Relaxed structures from a DFT study of Ga on Ta's site in TaN (P-6m2)

They can include metastable forms and reference structures, such as a clean host or a free molecule. Learned potentials proposed many of the starting structures, and made any amorphous part.

A periodic cell (GaN48Ta47), relaxed in PBEsol:
96
Lattice="0 -10.1294 0 -8.7723 5.0647 0 0 0 -11.4834" pbc="T T T"
N -0.001 -8.438 -10.052
N -4.393 -5.913 -10.05
N -1.464 -5.911 -10.052
N -5.847 -3.374 -10.052
N -2.927 -3.378 -10.052
N -7.31 -0.836 -10.05
N -4.384 -0.847 -10.052
N -1.455 -0.848 -10.05
N -2.921 1.687 -10.052
N -7.31 -5.855 -9.954
N -0.047 -3.404 -9.954
N -5.801 1.661 -9.953
Ta -1.462 -7.597 -8.614
Ta -8.767 -5.058 -8.609
Ta -5.854 -5.058 -8.609
Ta -2.928 -5.067 -8.614
Ta -0.009 -5.064 -8.609
Ta -7.31 -2.528 -8.614
Ta -4.386 -2.533 -8.614
Ta -1.465 -2.541 -8.609
Ta -5.839 0.001 -8.609
Ta -2.92 -0.003 -8.614
Ta -7.31 2.532 -8.616
Ta -4.383 2.524 -8.609
N 0 -8.438 -7.174
N -7.31 -5.906 -7.173
N -4.386 -5.909 -7.171
N -1.464 -5.911 -7.174
N -5.848 -3.374 -7.174
N -2.927 -3.378 -7.174
N -0.002 -3.378 -7.173
N -7.31 -0.844 -7.171
N -4.383 -0.846 -7.174
N -1.462 -0.844 -7.171
N -5.846 1.687 -7.172
N -2.921 1.687 -7.174
Ta -1.462 -7.597 -5.743
Ta -5.847 -5.065 -5.743
Ta -2.925 -5.066 -5.743
Ta 0.001 -5.066 -5.742
Ta -7.31 -2.531 -5.743
Ta -4.386 -2.533 -5.743
Ta -1.462 -2.532 -5.743
Ta -5.848 -0.001 -5.743
Ta -2.923 -0.001 -5.743
Ta -0.001 0 -5.743
Ta -7.31 2.532 -5.743
Ta -4.385 2.533 -5.743
N 0 -8.438 -4.311
N -7.31 -5.907 -4.313
N -4.386 -5.909 -4.314
N -1.464 -5.911 -4.311
N -5.848 -3.374 -4.311
N -2.927 -3.378 -4.311
N -0.002 -3.378 -4.313
N -7.31 -0.844 -4.314
N -4.383 -0.846 -4.311
N -1.462 -0.844 -4.314
N -5.846 1.687 -4.313
N -2.921 1.687 -4.311
Ta -1.462 -7.597 -2.871
Ta -8.767 -5.058 -2.876
Ta -5.854 -5.058 -2.876
Ta -2.928 -5.067 -2.871
Ta -0.009 -5.064 -2.876
Ta -7.31 -2.528 -2.871
Ta -4.386 -2.533 -2.871
Ta -1.465 -2.541 -2.876
Ta -5.839 0.001 -2.876
Ta -2.92 -0.003 -2.872
Ta -7.31 2.532 -2.869
Ta -4.383 2.524 -2.876
N -7.31 -5.855 -1.532
N -0.046 -3.403 -1.531
N -5.801 1.661 -1.532
N -0.001 -8.438 -1.433
N -4.393 -5.913 -1.435
N -1.464 -5.911 -1.433
N -5.847 -3.374 -1.433
N -2.927 -3.377 -1.433
N -7.31 -0.836 -1.435
N -4.384 -0.847 -1.433
N -1.455 -0.848 -1.435
N -2.921 1.687 -1.433
Ta -1.462 -7.597 -0.001
Ta -5.869 -5.094 -0.001
Ta -2.927 -5.067 -0.001
Ta -7.31 -2.529 -0.001
Ta -4.386 -2.533 -0.001
Ta -1.426 -2.536 -0.001
Ta -8.758 0.033 -0.001
Ta -5.862 0.032 -0.001
Ta -2.921 -0.002 -0.001
Ga -7.309 2.534 0
Ta -4.422 2.528 -0.001
Ta -8.751 5.036 -0.001
